Relaxed structures from a DFT study of an adlayer of dmap on Si-terminated NiSi2(111)

They can include metastable forms and reference structures, such as a clean host or a free molecule. Learned potentials proposed many of the starting structures, and made any amorphous part.

A slab (C20H48N4Ni36O4Si72), relaxed in rev-vdW-DF2 with the first 54 atoms held:
184
Lattice="11.5344 0 0 -5.7672 9.9891 0 0 0 32.5" pbc="T T F"
Si 0 2.22 6
Si 3.845 2.22 6
Si 7.69 2.22 6
Si -1.922 5.55 6
Si 1.922 5.55 6
Si 5.767 5.55 6
Si -3.845 8.879 6
Si 0 8.879 6
Si 3.845 8.879 6
Ni 1.922 1.11 6.785
Ni 5.767 1.11 6.785
Ni 9.612 1.11 6.785
Ni 0 4.44 6.785
Ni 3.845 4.44 6.785
Ni 7.69 4.44 6.785
Ni -1.922 7.769 6.785
Ni 1.922 7.769 6.785
Ni 5.767 7.769 6.785
Si 0 0 7.57
Si 3.845 0 7.57
Si 7.69 0 7.57
Si -1.922 3.33 7.57
Si 1.922 3.33 7.57
Si 5.767 3.33 7.57
Si -3.845 6.659 7.57
Si 0 6.659 7.57
Si 3.845 6.659 7.57
Si 1.922 1.11 9.139
Si 5.767 1.11 9.139
Si 9.612 1.11 9.139
Si 0 4.44 9.139
Si 3.845 4.44 9.139
Si 7.69 4.44 9.139
Si -1.922 7.769 9.139
Si 1.922 7.769 9.139
Si 5.767 7.769 9.139
Ni 0 0 9.924
Ni 3.845 0 9.924
Ni 7.69 0 9.924
Ni -1.922 3.33 9.924
Ni 1.922 3.33 9.924
Ni 5.767 3.33 9.924
Ni -3.845 6.659 9.924
Ni 0 6.659 9.924
Ni 3.845 6.659 9.924
Si 0 2.22 10.709
Si 3.845 2.22 10.709
Si 7.69 2.22 10.709
Si -1.922 5.55 10.709
Si 1.922 5.55 10.709
Si 5.767 5.55 10.709
Si -3.845 8.879 10.709
Si 0 8.879 10.709
Si 3.845 8.879 10.709
Si -1.895 3.315 12.29
Si 1.946 3.303 12.275
Si 5.8 3.32 12.286
Si -3.814 6.648 12.283
Si 0.034 6.644 12.275
Si 3.878 6.649 12.284
Si -5.742 9.969 12.292
Si -1.89 9.966 12.283
Si 1.961 9.976 12.294
Ni 0.026 2.201 13.05
Ni 3.876 2.199 13.038
Ni 7.717 2.21 13.04
Ni -1.884 5.541 13.043
Ni 1.954 5.523 13.033
Ni 5.803 5.544 13.058
Ni -3.814 8.86 13.057
Ni 0.044 8.856 13.055
Ni 3.877 8.857 13.051
Si 1.949 1.091 13.846
Si 5.808 1.094 13.849
Si 0.029 4.419 13.845
Si 3.883 4.42 13.833
Si 7.73 4.426 13.847
Si 9.634 1.088 13.872
Si 1.972 7.742 13.869
Si -1.888 7.756 13.86
Si 5.796 7.766 13.902
Si 3.897 2.192 15.433
Si 1.97 5.497 15.421
Si 0.026 2.181 15.477
Si 7.739 2.211 15.516
Si -1.866 5.53 15.453
Si 5.831 5.546 15.478
Si 0.088 8.846 15.459
Si -3.792 8.85 15.468
Si 3.896 8.869 15.539
Ni 1.974 1.081 16.127
Ni 5.823 1.081 16.125
Ni 9.625 1.089 16.138
Ni 0.042 4.404 16.128
Ni 3.902 4.409 16.104
Ni 7.755 4.441 16.117
Ni 2.008 7.696 16.152
Ni -1.855 7.757 16.156
Ni 5.822 7.77 16.204
Si 3.918 0.005 16.875
Si 1.972 3.294 16.863
Si 5.834 3.305 16.938
Si -3.788 6.637 16.924
Si 0.06 6.63 16.863
Si 0.04 0.062 17.035
Si -1.88 3.281 17.033
Si 3.926 6.588 16.974
Si 1.927 9.942 17.045
O 5.837 3.338 18.625
O -0.088 0.281 18.68
O -1.876 3.313 18.706
O 1.808 9.568 18.668
H 3.851 3.858 18.767
H -2.084 5.373 18.944
H 5.994 5.738 18.966
H -3.368 9.299 18.975
H 0.331 4.67 19.08
H 2.386 5.036 19.14
N 4.003 6.406 19.059
H 1.938 6.754 19.23
H 5.352 8.008 19.24
H 3.632 8.493 19.209
H 5.89 0.505 19.447
H 1.338 1.572 19.435
C 4.781 3.973 19.351
C -1.754 4.492 19.532
C 5.079 5.472 19.519
C 2.671 6.008 19.559
C 4.346 7.748 19.581
C 0.841 0.622 19.719
H 7.888 1.969 19.737
C 6.855 0.095 19.806
C -3.889 9.524 19.918
C -0.312 4.666 19.967
H 0.115 8.187 20.248
H -4.365 8.605 20.287
H 7.803 4.202 20.367
C 7.683 1.174 20.462
H 4.331 2.217 20.504
H -0.184 5.608 20.522
H -2.499 6.945 20.471
H -0.01 3.837 20.623
H 5.26 5.704 20.585
C 4.612 3.264 20.681
C 8.853 4.276 20.73
H 2.683 5.951 20.662
H 4.318 7.72 20.686
H 1.828 8.323 20.733
C 0.871 8.864 20.719
H -3.145 9.836 20.663
H 8.639 0.752 20.806
H -0.684 1.699 20.826
C -0.036 0.807 20.969
H 5.06 9.923 21.006
H 7.406 6.526 21.081
H 9.117 3.301 21.168
H 7.166 1.597 21.335
H 5.546 3.29 21.262
H 3.818 3.745 21.274
C -3.047 6.574 21.35
H 2.116 2.217 21.521
H 4.921 0.686 21.678
N -2.536 5.284 21.776
H -1.581 9.069 21.957
N 0.552 9.167 22.108
N 0.698 0.838 22.23
H -2.936 7.31 22.16
C -0.767 9.756 22.271
C 1.473 2.057 22.397
H 0.832 2.96 22.525
H -0.016 7.16 22.642
H 7.24 4.722 22.873
H 1.713 7.587 22.864
C 0.686 7.976 22.935
C 8.342 4.853 22.999
H 4.838 0.03 23.328
H 2.119 1.97 23.285
H 8.762 3.892 23.331
H 5.035 9.675 23.253
C -0.199 0.643 23.358
H 10.574 1.453 23.448
H -3.03 5.599 23.791
H 0.489 8.233 23.987
H 0.381 0.617 24.293

A slab (C20H48N4Ni36O4Si72), relaxed in rev-vdW-DF2 with the first 54 atoms held:
184
Lattice="11.5344 0 0 -5.7672 9.9891 0 0 0 32.5" pbc="T T F"
Si 0 2.22 6
Si 3.845 2.22 6
Si 7.69 2.22 6
Si -1.922 5.55 6
Si 1.922 5.55 6
Si 5.767 5.55 6
Si -3.845 8.879 6
Si 0 8.879 6
Si 3.845 8.879 6
Ni 1.922 1.11 6.785
Ni 5.767 1.11 6.785
Ni 9.612 1.11 6.785
Ni 0 4.44 6.785
Ni 3.845 4.44 6.785
Ni 7.69 4.44 6.785
Ni -1.922 7.769 6.785
Ni 1.922 7.769 6.785
Ni 5.767 7.769 6.785
Si 0 0 7.57
Si 3.845 0 7.57
Si 7.69 0 7.57
Si -1.922 3.33 7.57
Si 1.922 3.33 7.57
Si 5.767 3.33 7.57
Si -3.845 6.659 7.57
Si 0 6.659 7.57
Si 3.845 6.659 7.57
Si 1.922 1.11 9.139
Si 5.767 1.11 9.139
Si 9.612 1.11 9.139
Si 0 4.44 9.139
Si 3.845 4.44 9.139
Si 7.69 4.44 9.139
Si -1.922 7.769 9.139
Si 1.922 7.769 9.139
Si 5.767 7.769 9.139
Ni 0 0 9.924
Ni 3.845 0 9.924
Ni 7.69 0 9.924
Ni -1.922 3.33 9.924
Ni 1.922 3.33 9.924
Ni 5.767 3.33 9.924
Ni -3.845 6.659 9.924
Ni 0 6.659 9.924
Ni 3.845 6.659 9.924
Si 0 2.22 10.709
Si 3.845 2.22 10.709
Si 7.69 2.22 10.709
Si -1.922 5.55 10.709
Si 1.922 5.55 10.709
Si 5.767 5.55 10.709
Si -3.845 8.879 10.709
Si 0 8.879 10.709
Si 3.845 8.879 10.709
Si -1.894 3.311 12.29
Si 1.949 3.305 12.274
Si 5.806 3.319 12.287
Si -3.816 6.647 12.283
Si 0.03 6.643 12.277
Si 3.877 6.646 12.283
Si -5.74 9.968 12.291
Si -1.888 9.968 12.284
Si 1.962 9.974 12.295
Ni 0.031 2.2 13.046
Ni 3.881 2.203 13.037
Ni 7.724 2.206 13.047
Ni -1.89 5.536 13.044
Ni 1.951 5.524 13.034
Ni 3.878 8.853 13.047
Ni 5.801 5.544 13.06
Ni -3.813 8.861 13.055
Ni 0.045 8.855 13.054
Si 1.955 1.092 13.844
Si 0.025 4.416 13.846
Si 3.882 4.422 13.836
Si 5.811 1.094 13.852
Si 9.643 1.084 13.871
Si 7.723 4.421 13.855
Si 1.972 7.743 13.869
Si -1.889 7.753 13.854
Si 5.8 7.765 13.903
Si 3.912 2.2 15.435
Si 1.956 5.493 15.42
Si 0.041 2.17 15.47
Si 7.754 2.196 15.533
Si -1.884 5.519 15.45
Si 5.823 5.545 15.485
Si 0.089 8.847 15.458
Si -3.791 8.853 15.468
Si 3.905 8.854 15.527
Ni 1.994 1.085 16.123
Ni 5.838 1.081 16.127
Ni 9.655 1.068 16.138
Ni 0.023 4.391 16.132
Ni 3.889 4.419 16.109
Ni 7.732 4.427 16.128
Ni -1.856 7.748 16.145
Ni 2.003 7.695 16.155
Ni 5.83 7.772 16.207
Si 0.057 6.621 16.84
Si 3.927 0.001 16.861
Si 1.965 3.299 16.864
Si -3.784 6.626 16.923
Si 5.804 3.297 16.978
Si 9.642 3.261 17.014
Si 3.92 6.598 16.977
Si 1.966 9.921 17.031
Si 0.067 0.077 17.076
O 0.065 0.331 18.737
O 9.537 3.217 18.681
O 5.712 3.307 18.668
O 1.84 9.637 18.672
H 3.757 3.949 18.781
H 5.989 5.706 18.92
H -3.32 8.988 18.852
N 4.038 6.478 19.049
H 0.199 5.085 19.14
H -2.17 5.242 19.129
H 5.476 8.004 19.127
H 3.78 8.576 19.131
H 2.308 5.254 19.207
H 1.755 1.389 19.323
H 7.297 1.614 19.314
H 2.037 7.017 19.345
C 4.688 4.02 19.373
H 0.227 7.882 19.365
C 5.075 5.5 19.502
C 4.471 7.815 19.509
C -1.778 4.311 19.588
C 2.703 6.192 19.616
H 5.215 0.363 19.696
C 1.138 0.535 19.672
C 7.369 0.599 19.741
H 0.183 3.461 19.84
C -3.753 9.297 19.815
C -0.291 4.452 19.888
H -1.374 8.079 20.101
H 9.462 0.777 20.195
H -4.327 8.451 20.224
C -0.297 7.931 20.328
C 6.043 0.29 20.435
H -2.93 9.526 20.506
H 4.064 2.351 20.617
H 7.9 3.781 20.572
H 5.297 5.746 20.557
H -3.065 6.541 20.605
H 4.471 7.835 20.613
C 8.53 0.521 20.711
C 4.453 3.372 20.727
H 2.772 6.126 20.716
H -0.162 1.767 20.882
C 8.96 3.979 20.854
H -0.146 4.882 20.889
H -0.19 6.972 20.852
C 0.495 0.896 21.02
N 0.261 8.998 21.142
H 2.823 9.499 21.137
H 5.89 1.095 21.169
H 11.374 0.058 21.325
H 9.371 3.04 21.253
H 5.388 3.344 21.31
H 3.714 3.957 21.295
H 8.373 1.223 21.544
C -3.259 6.171 21.621
H 7.183 5.962 21.711
H 1.44 3.255 21.838
N -2.453 4.995 21.895
N 1.496 1.165 22.062
H -3.005 6.974 22.329
C -0.406 9.076 22.433
H -1.479 9.365 22.358
C 1.378 2.498 22.631
H -4.122 9.144 22.67
H -0.355 8.094 22.93
C 1.499 0.153 23.107
H 0.101 9.813 23.075
H 0.417 2.652 23.177
C 8.774 4.456 23.209
H 2.203 2.672 23.339
H 7.72 4.1 23.292
H 9.441 3.611 23.436
H 0.548 0.138 23.689
H 2.326 0.342 23.808
H -2.608 5.233 23.973

A slab (C20H48N4Ni36O4Si72), relaxed in rev-vdW-DF2 with the first 54 atoms held:
184
Lattice="11.5344 0 0 -5.7672 9.9891 0 0 0 32.5" pbc="T T F"
Si 0 2.22 6
Si 3.845 2.22 6
Si 7.69 2.22 6
Si -1.922 5.55 6
Si 1.922 5.55 6
Si 5.767 5.55 6
Si -3.845 8.879 6
Si 0 8.879 6
Si 3.845 8.879 6
Ni 1.922 1.11 6.785
Ni 5.767 1.11 6.785
Ni 9.612 1.11 6.785
Ni 0 4.44 6.785
Ni 3.845 4.44 6.785
Ni 7.69 4.44 6.785
Ni -1.922 7.769 6.785
Ni 1.922 7.769 6.785
Ni 5.767 7.769 6.785
Si 0 0 7.57
Si 3.845 0 7.57
Si 7.69 0 7.57
Si -1.922 3.33 7.57
Si 1.922 3.33 7.57
Si 5.767 3.33 7.57
Si -3.845 6.659 7.57
Si 0 6.659 7.57
Si 3.845 6.659 7.57
Si 1.922 1.11 9.139
Si 5.767 1.11 9.139
Si 9.612 1.11 9.139
Si 0 4.44 9.139
Si 3.845 4.44 9.139
Si 7.69 4.44 9.139
Si -1.922 7.769 9.139
Si 1.922 7.769 9.139
Si 5.767 7.769 9.139
Ni 0 0 9.924
Ni 3.845 0 9.924
Ni 7.69 0 9.924
Ni -1.922 3.33 9.924
Ni 1.922 3.33 9.924
Ni 5.767 3.33 9.924
Ni -3.845 6.659 9.924
Ni 0 6.659 9.924
Ni 3.845 6.659 9.924
Si 0 2.22 10.709
Si 3.845 2.22 10.709
Si 7.69 2.22 10.709
Si -1.922 5.55 10.709
Si 1.922 5.55 10.709
Si 5.767 5.55 10.709
Si -3.845 8.879 10.709
Si 0 8.879 10.709
Si 3.845 8.879 10.709
Si -1.894 3.311 12.29
Si 1.946 3.299 12.275
Si 5.801 3.315 12.285
Si -3.814 6.644 12.283
Si 0.036 6.641 12.275
Si 3.879 6.644 12.284
Si -5.742 9.965 12.292
Si -1.89 9.962 12.283
Si 1.961 9.973 12.294
Ni 3.876 2.195 13.037
Ni 7.718 2.206 13.04
Ni -1.883 5.538 13.042
Ni 1.956 5.518 13.034
Ni 0.026 2.196 13.051
Ni 5.803 5.539 13.057
Ni -3.814 8.856 13.057
Ni 0.045 8.853 13.056
Ni 3.877 8.853 13.051
Si 1.949 1.087 13.847
Si 5.808 1.09 13.85
Si 0.03 4.414 13.846
Si 3.884 4.415 13.834
Si 7.732 4.422 13.845
Si 9.634 1.083 13.873
Si 1.972 7.737 13.868
Si -1.887 7.752 13.86
Si 5.796 7.76 13.9
Si 3.896 2.182 15.432
Si 1.972 5.487 15.423
Si 0.026 2.172 15.48
Si 7.741 2.203 15.516
Si -1.862 5.524 15.451
Si 5.834 5.535 15.477
Si -3.792 8.841 15.468
Si 0.089 8.84 15.459
Si 3.896 8.859 15.538
Ni 1.973 1.071 16.128
Ni 5.823 1.076 16.125
Ni 9.625 1.079 16.141
Ni 0.044 4.395 16.13
Ni 3.905 4.398 16.106
Ni 7.761 4.433 16.114
Ni 2.009 7.687 16.15
Ni -1.853 7.75 16.156
Ni 5.822 7.757 16.201
Si 1.975 3.285 16.864
Si 5.84 3.3 16.938
Si -3.785 6.628 16.922
Si 0.06 6.622 16.863
Si -1.849 9.988 16.879
Si 0.039 0.047 17.031
Si -1.878 3.272 17.037
Si 3.926 6.577 16.973
Si 1.924 9.933 17.045
O 5.87 3.346 18.623
O -0.078 0.256 18.679
O -1.877 3.295 18.71
O 1.787 9.546 18.662
H 3.877 3.827 18.801
H -3.412 9.147 18.931
H -2.092 5.351 18.978
H 5.999 5.75 18.964
H 0.33 4.659 19.07
H 2.401 4.992 19.13
N 3.996 6.388 19.056
H 1.926 6.702 19.221
H 5.313 8.014 19.24
H 3.586 8.467 19.206
H 1.417 1.472 19.423
C 4.816 3.967 19.364
H 5.9 0.518 19.46
C -1.748 4.463 19.549
C 5.088 5.473 19.519
C 2.67 5.967 19.551
C 4.313 7.736 19.579
C 0.879 0.545 19.708
C 6.851 0.073 19.811
H 7.944 1.913 19.768
C -3.898 9.399 19.886
C -0.301 4.641 19.966
H 0.048 8.191 20.223
H -4.404 8.503 20.272
H 7.825 4.149 20.414
C 7.713 1.115 20.483
H 4.449 2.209 20.54
H -0.171 5.576 20.53
H -2.525 6.892 20.538
H 0.016 3.805 20.608
H 5.265 5.715 20.584
H -3.12 9.678 20.609
C 4.693 3.266 20.703
H 2.68 5.907 20.654
H 4.283 7.707 20.684
H 1.768 8.257 20.694
C 0.832 8.831 20.701
H 8.656 0.66 20.821
H -0.591 1.678 20.829
C 8.881 4.224 20.76
C 0.028 0.764 20.968
H 5.094 9.905 21.023
H 9.159 3.243 21.176
H 7.407 6.448 21.202
H 5.636 3.33 21.268
H 3.893 3.724 21.306
H 7.209 1.543 21.361
C -3.037 6.505 21.431
H 2.3 2.016 21.456
H 4.937 0.673 21.719
N -2.495 5.216 21.82
H -1.6 9.071 21.989
N 0.539 9.115 22.101
N 0.782 0.779 22.217
H -2.903 7.232 22.245
C 1.646 1.943 22.334
C -0.762 9.733 22.297
H 1.073 2.896 22.419
H -0.063 7.11 22.608
H 1.677 7.497 22.812
C 0.659 7.906 22.905
H 7.323 4.608 22.959
C 8.427 4.753 23.054
H 2.282 1.847 23.228
H 5.051 9.758 23.289
C -0.11 0.684 23.36
H -0.807 1.553 23.435
H 8.871 3.793 23.356
H -0.898 9.984 23.36
H -2.933 5.487 23.854
H 0.482 8.149 23.963
H 0.478 0.641 24.289

A slab (C20H48N4Ni36O4Si72), relaxed in rev-vdW-DF2 with the first 54 atoms held:
184
Lattice="11.5344 0 0 -5.7672 9.9891 0 0 0 32.5" pbc="T T F"
Si 0 2.22 6
Si 3.845 2.22 6
Si 7.69 2.22 6
Si -1.922 5.55 6
Si 1.922 5.55 6
Si 5.767 5.55 6
Si -3.845 8.879 6
Si 0 8.879 6
Si 3.845 8.879 6
Ni 1.922 1.11 6.785
Ni 5.767 1.11 6.785
Ni 9.612 1.11 6.785
Ni 0 4.44 6.785
Ni 3.845 4.44 6.785
Ni 7.69 4.44 6.785
Ni -1.922 7.769 6.785
Ni 1.922 7.769 6.785
Ni 5.767 7.769 6.785
Si 0 0 7.57
Si 3.845 0 7.57
Si 7.69 0 7.57
Si -1.922 3.33 7.57
Si 1.922 3.33 7.57
Si 5.767 3.33 7.57
Si -3.845 6.659 7.57
Si 0 6.659 7.57
Si 3.845 6.659 7.57
Si 1.922 1.11 9.139
Si 5.767 1.11 9.139
Si 9.612 1.11 9.139
Si 0 4.44 9.139
Si 3.845 4.44 9.139
Si 7.69 4.44 9.139
Si -1.922 7.769 9.139
Si 1.922 7.769 9.139
Si 5.767 7.769 9.139
Ni 0 0 9.924
Ni 3.845 0 9.924
Ni 7.69 0 9.924
Ni -1.922 3.33 9.924
Ni 1.922 3.33 9.924
Ni 5.767 3.33 9.924
Ni -3.845 6.659 9.924
Ni 0 6.659 9.924
Ni 3.845 6.659 9.924
Si 0 2.22 10.709
Si 3.845 2.22 10.709
Si 7.69 2.22 10.709
Si -1.922 5.55 10.709
Si 1.922 5.55 10.709
Si 5.767 5.55 10.709
Si -3.845 8.879 10.709
Si 0 8.879 10.709
Si 3.845 8.879 10.709
Si -1.889 3.312 12.291
Si 1.948 3.307 12.274
Si 5.805 3.317 12.287
Si -3.816 6.648 12.283
Si 0.033 6.646 12.275
Si 3.873 6.647 12.282
Si -5.741 9.968 12.292
Si -1.892 9.965 12.285
Si 1.963 9.975 12.294
Ni 0.033 2.202 13.047
Ni 3.878 2.201 13.036
Ni 7.728 2.206 13.049
Ni -1.883 5.539 13.04
Ni 1.948 5.525 13.039
Ni 3.876 8.853 13.047
Ni 5.797 5.543 13.052
Ni -3.818 8.857 13.064
Ni 0.044 8.858 13.052
Si 1.953 1.09 13.85
Si 5.811 1.094 13.845
Si 3.878 4.423 13.832
Si 7.726 4.428 13.829
Si 9.648 1.081 13.872
Si 0.027 4.416 13.854
Si 1.969 7.746 13.871
Si -1.886 7.756 13.855
Si 5.792 7.762 13.909
Si 3.903 2.2 15.428
Si -1.87 5.53 15.446
Si 1.951 5.503 15.43
Si 0.049 2.171 15.475
Si 7.763 2.197 15.529
Si 5.814 5.544 15.471
Si -3.802 8.845 15.481
Si 0.086 8.85 15.456
Si 3.9 8.853 15.53
Ni 1.989 1.078 16.134
Ni 5.839 1.093 16.118
Ni 9.669 1.068 16.14
Ni 0.031 4.397 16.145
Ni 3.88 4.417 16.104
Ni 7.74 4.437 16.088
Ni -1.854 7.754 16.147
Ni 1.993 7.704 16.156
Ni 5.812 7.756 16.217
Si 3.94 0.011 16.849
Si 1.968 3.292 16.871
Si 5.811 3.323 16.933
Si -3.787 6.619 16.911
Si 0.054 6.624 16.884
Si -1.889 3.275 16.982
Si 3.895 6.59 16.991
Si 1.962 9.938 17.023
Si 0.066 0.045 17.093
O 9.47 3.271 18.638
O 5.804 3.391 18.617
H -3.147 9.02 18.7
O 1.853 9.663 18.661
O 0.077 0.218 18.764
H 3.8 3.829 18.863
H -1.564 5.273 18.988
H 5.909 5.787 18.961
H 2.221 5.105 19.052
N 3.908 6.41 19.062
H 3.482 8.477 19.211
H 5.218 8.045 19.265
H 6.892 1.5 19.362
H 0.381 3.805 19.378
C 4.759 3.992 19.388
H 1.874 6.832 19.399
H 1.725 1.195 19.55
C -1.691 4.322 19.547
C 5.006 5.504 19.528
C 2.575 6.005 19.572
C 4.216 7.757 19.59
C -3.7 9.056 19.648
C 1.143 0.266 19.729
H -4.274 8.12 19.731
C 7.266 0.542 19.762
H -0.436 9.646 19.775
H 7.853 4.976 19.943
H 9.287 1.242 19.968
H -0.566 7.403 20.052
C -0.367 3.933 20.177
C 8.657 4.489 20.515
H -2.976 9.1 20.473
C 0.348 9.865 20.519
C 8.512 0.784 20.595
H 4.435 2.243 20.619
H 5.188 5.758 20.589
H -0.466 2.974 20.701
C 4.71 3.299 20.74
H 2.64 5.815 20.657
H 4.161 7.727 20.693
H 8.282 3.482 20.783
H -0.012 4.698 20.881
H 3.124 9.829 21.005
C 0.485 0.309 21.118
H -0.327 1.062 21.131
C -0.349 7.627 21.108
H 5.684 0.609 21.235
H 5.693 3.356 21.236
N 0.707 8.624 21.213
H 7.536 6.772 21.279
H 5.774 9.32 21.286
H 8.29 1.461 21.436
H 2.01 2.402 21.416
H 3.965 3.782 21.39
H -0.035 6.698 21.604
H -1.297 7.952 21.595
N -2.578 5.286 21.707
C 7.845 6.129 22.113
N 1.455 0.527 22.189
C 1.754 1.937 22.377
H 6.959 5.542 22.457
H -1.299 3.834 22.56
C 1.021 8.845 22.618
H 1.818 9.589 22.734
H 0.892 2.497 22.811
C -2.148 4.471 22.834
H -3.376 6.779 22.945
H 2.614 2.051 23.056
H 1.36 7.903 23.076
H 8.569 3.807 23.205
H 0.132 9.203 23.192
H -4.899 8.834 23.305
C -4.737 9.913 23.442
H -1.836 5.122 23.665
H 0.087 0.371 23.837
H 1.812 0.062 24.204

A slab (C25H60N5Ni36O5Si72), relaxed in rev-vdW-DF2 with the first 54 atoms held:
203
Lattice="11.5344 0 0 -5.7672 9.9891 0 0 0 32.5" pbc="T T F"
Si 0 2.22 6
Si 3.845 2.22 6
Si 7.69 2.22 6
Si -1.922 5.55 6
Si 1.922 5.55 6
Si 5.767 5.55 6
Si -3.845 8.879 6
Si 0 8.879 6
Si 3.845 8.879 6
Ni 1.922 1.11 6.785
Ni 5.767 1.11 6.785
Ni 9.612 1.11 6.785
Ni 0 4.44 6.785
Ni 3.845 4.44 6.785
Ni 7.69 4.44 6.785
Ni -1.922 7.769 6.785
Ni 1.922 7.769 6.785
Ni 5.767 7.769 6.785
Si 0 0 7.57
Si 3.845 0 7.57
Si 7.69 0 7.57
Si -1.922 3.33 7.57
Si 1.922 3.33 7.57
Si 5.767 3.33 7.57
Si -3.845 6.659 7.57
Si 0 6.659 7.57
Si 3.845 6.659 7.57
Si 1.922 1.11 9.139
Si 5.767 1.11 9.139
Si 9.612 1.11 9.139
Si 0 4.44 9.139
Si 3.845 4.44 9.139
Si 7.69 4.44 9.139
Si -1.922 7.769 9.139
Si 1.922 7.769 9.139
Si 5.767 7.769 9.139
Ni 0 0 9.924
Ni 3.845 0 9.924
Ni 7.69 0 9.924
Ni -1.922 3.33 9.924
Ni 1.922 3.33 9.924
Ni 5.767 3.33 9.924
Ni -3.845 6.659 9.924
Ni 0 6.659 9.924
Ni 3.845 6.659 9.924
Si 0 2.22 10.709
Si 3.845 2.22 10.709
Si 7.69 2.22 10.709
Si -1.922 5.55 10.709
Si 1.922 5.55 10.709
Si 5.767 5.55 10.709
Si -3.845 8.879 10.709
Si 0 8.879 10.709
Si 3.845 8.879 10.709
Si -1.895 3.312 12.296
Si 1.956 3.318 12.281
Si 5.805 3.307 12.29
Si -3.821 6.645 12.285
Si 0.016 6.647 12.293
Si 3.871 6.655 12.289
Si -5.742 9.984 12.29
Si -1.894 9.972 12.278
Si 1.95 9.973 12.298
Ni 0.04 2.216 13.041
Ni 3.882 2.196 13.046
Ni 7.726 2.195 13.05
Ni -1.907 5.531 13.05
Ni 1.947 5.542 13.027
Ni 5.795 5.534 13.036
Ni -3.818 8.867 13.039
Ni 0.023 8.868 13.041
Ni 3.875 8.872 13.041
Si 3.865 4.431 13.822
Si 1.949 1.091 13.857
Si 5.814 1.088 13.891
Si 9.656 1.099 13.885
Si 0.023 4.438 13.86
Si 7.714 4.409 13.871
Si -1.892 7.753 13.854
Si 1.95 7.766 13.863
Si 5.792 7.76 13.852
Si 3.897 2.178 15.437
Si 5.795 5.531 15.448
Si -3.808 8.857 15.447
Si 0.069 2.205 15.474
Si 7.774 2.153 15.538
Si -1.891 5.505 15.497
Si 1.955 5.556 15.455
Si 0.051 8.846 15.492
Si 3.903 8.869 15.529
Ni 1.986 1.08 16.145
Ni 0.044 4.442 16.131
Ni 3.867 4.418 16.084
Ni 7.702 4.382 16.15
Ni -1.885 7.732 16.126
Ni 5.814 7.742 16.124
Ni 1.972 7.765 16.123
Ni 5.835 1.073 16.183
Ni 9.721 1.091 16.157
Si 1.95 3.338 16.856
Si 5.738 3.309 16.905
Si -3.819 6.615 16.856
Si -1.874 9.945 16.887
Si -1.849 3.301 17.027
Si 3.855 6.634 16.983
Si 0.073 6.665 17.057
Si 2.061 9.932 17.097
Si -5.698 9.959 17.08
O 8.111 0.086 18.744
O -1.931 3.576 18.67
H 6.042 5.415 18.707
O 3.871 6.624 18.668
O 0.153 6.871 18.713
O -5.572 9.978 18.758
H 3.443 2.846 18.927
N 5.499 3.403 18.916
H 6.999 1.901 19.011
H -3.688 9.095 18.977
H 7.574 3.574 19.133
H -2.539 6.944 19.075
H 6.058 7.391 19.132
H 4.599 1.52 19.16
H 0.49 2.228 19.182
H 3.218 4.741 19.151
H -0.199 9.416 19.214
C 4.388 2.565 19.411
C 6.783 2.885 19.44
C 5.396 4.824 19.377
H -0.878 5.295 19.524
C 3.991 5.456 19.481
H 0.441 3.958 19.568
H 1.997 8.236 19.625
C -4.603 9.28 19.574
C -0.625 6.321 19.804
H 9.74 1.881 19.856
C -1.443 2.928 19.867
C 0.08 2.97 19.877
C 1.86 9.302 19.867
C -1.94 7.043 19.993
C 6.32 7.974 20.018
C 0.395 9.602 20.119
H -1.844 8.11 20.222
H 2.079 1.073 20.349
H 6.041 0.656 20.432
H 5.87 4.848 20.373
H 4.305 2.686 20.505
H 6.739 2.812 20.54
H 7.012 7.399 20.648
H 5.389 8.174 20.565
H 8.605 4.266 20.659
C 1.518 0.216 20.75
H 1.091 5.528 20.765
H -2.503 6.563 20.807
H 3.774 9.412 20.827
H 0.469 2.763 20.883
C 3.742 5.839 20.935
H 0.001 8.97 20.921
C -2.072 3.702 21.047
C 0.345 6.3 21.004
H 2.905 6.536 21.026
H 0.896 7.253 21.059
C 2.738 9.699 21.064
H 0.567 0.615 21.156
H 8.483 0.811 21.162
H -1.358 4.447 21.44
H 4.637 6.308 21.365
H 3.521 4.937 21.53
H 4 0.822 21.582
N -3.456 9.585 21.823
N 8.971 2.889 22.171
H 10.59 1.544 22.261
N -0.214 5.96 22.32
N 2.324 9.064 22.333
C 3.292 0.526 22.365
H -1.583 7.577 22.376
H 7.338 4.17 22.524
H 4.097 7.95 22.541
H 6.513 8.355 22.539
H 6.364 0.274 22.6
H 1.218 4.465 22.704
H 2.825 1.447 22.791
C 10.078 2.28 22.898
C -4.285 9.076 22.91
C -0.84 7.081 23.012
C 8.193 3.736 23.068
C 3.442 8.592 23.138
H 3.86 0.036 23.17
H -0.709 3.027 23.24
C 0.803 5.369 23.176
C 1.482 9.931 23.155
H -0.095 7.837 23.332
H 1.644 6.066 23.39
H -4.838 9.892 23.43
H 7.788 0.844 23.506
H 8.787 4.578 23.491
H 4.058 9.416 23.56
H -3.65 8.567 23.651
H 9.698 1.749 23.783
H 7.803 3.136 23.904
H -1.357 6.708 23.912
H 3.059 7.996 23.984
H 1.141 9.376 24.043
H 0.352 5.079 24.139
